Relaxed structures: Fm-3m NiSi2(110) on P4/nmm WO3(001)

4 cells of NiSi2(110) on 3 of WO3(001), with [1-10] along [110]; the film is strained by +4.6% and −1.3% in the plane and −1.1% along its normal. The learned potential PET-MAD placed the film on the substrate, for up to three pairs of terminations. DFT then relaxed up to 6 Å on each side of the interface, with the rest of the substrate held and the rest of the film rigid, and the same atoms of each slab alone.

The strained slab of Fm-3m NiSi2(110) alone (28 Ni and 56 Si atoms), relaxed in r2SCAN+rVV10:
84
Lattice="5.3025 5.3025 0 -10.6049 5.3025 0 0 0 25.6" pbc="T T F"
Si 0.92 1.726 7.185
Si -5.708 3.052 7.184
Si -0.922 3.577 7.185
Si 3.571 4.377 7.185
Si -7.55 4.903 7.184
Si -3.057 5.703 7.185
Si 1.73 6.229 7.184
Si -4.899 7.554 7.185
Ni -3.315 3.315 7.272
Ni -0.663 5.966 7.272
Ni -7.292 7.291 7.273
Ni -4.641 9.943 7.273
Si -0.342 0.337 9.026
Si -2.313 2.313 9.026
Si 2.31 2.989 9.026
Si -4.318 4.314 9.026
Si 0.338 4.965 9.026
Si -6.29 6.29 9.026
Si -1.667 6.965 9.025
Si -3.639 8.941 9.026
Ni -0.002 2.651 9.187
Ni -6.63 3.977 9.187
Ni 2.649 5.302 9.187
Ni -3.979 6.628 9.187
Si 1.006 1.645 10.95
Si -5.622 2.971 10.95
Ni -3.317 3.313 10.933
Si -1.011 3.656 10.95
Si 3.657 4.296 10.95
Si -7.639 4.981 10.95
Si -2.971 5.622 10.95
Ni -0.665 5.964 10.932
Si 1.64 6.307 10.95
Ni -7.293 7.29 10.933
Si -4.988 7.632 10.95
Ni -4.642 9.941 10.933
Si -0.334 0.329 12.804
Si -2.324 2.32 12.803
Ni -0.003 2.649 12.803
Si 2.317 2.98 12.804
Ni -6.631 3.975 12.803
Si -4.311 4.305 12.804
Si 0.327 4.971 12.803
Ni 2.649 5.3 12.803
Si -6.301 6.297 12.803
Ni -3.979 6.626 12.803
Si -1.659 6.957 12.804
Si -3.65 8.948 12.803
Si 1.007 1.641 14.659
Si -5.621 2.966 14.659
Ni -3.316 3.312 14.668
Si -1.011 3.658 14.659
Si 3.658 4.292 14.659
Si -7.639 4.984 14.659
Si -2.97 5.617 14.659
Ni -0.665 5.964 14.668
Si 1.641 6.31 14.659
Ni -7.293 7.289 14.668
Si -4.987 7.635 14.659
Ni -4.642 9.94 14.668
Ni -0.003 2.649 16.424
Ni -6.631 3.975 16.424
Ni 2.649 5.301 16.424
Ni -3.979 6.626 16.424
Si -0.342 0.34 16.586
Si -2.314 2.311 16.584
Si 2.309 2.991 16.586
Si -4.319 4.316 16.586
Si 0.338 4.962 16.584
Si -6.29 6.288 16.584
Si -1.668 6.968 16.586
Si -3.639 8.939 16.584
Ni -3.313 3.315 18.333
Ni -0.662 5.966 18.333
Ni -7.29 7.292 18.333
Ni -4.638 9.943 18.333
Si 0.918 1.736 18.451
Si -5.71 3.061 18.451
Si -0.916 3.57 18.45
Si 3.569 4.387 18.451
Si -7.545 4.896 18.45
Si -3.059 5.712 18.451
Si 1.735 6.221 18.45
Si -4.893 7.547 18.45
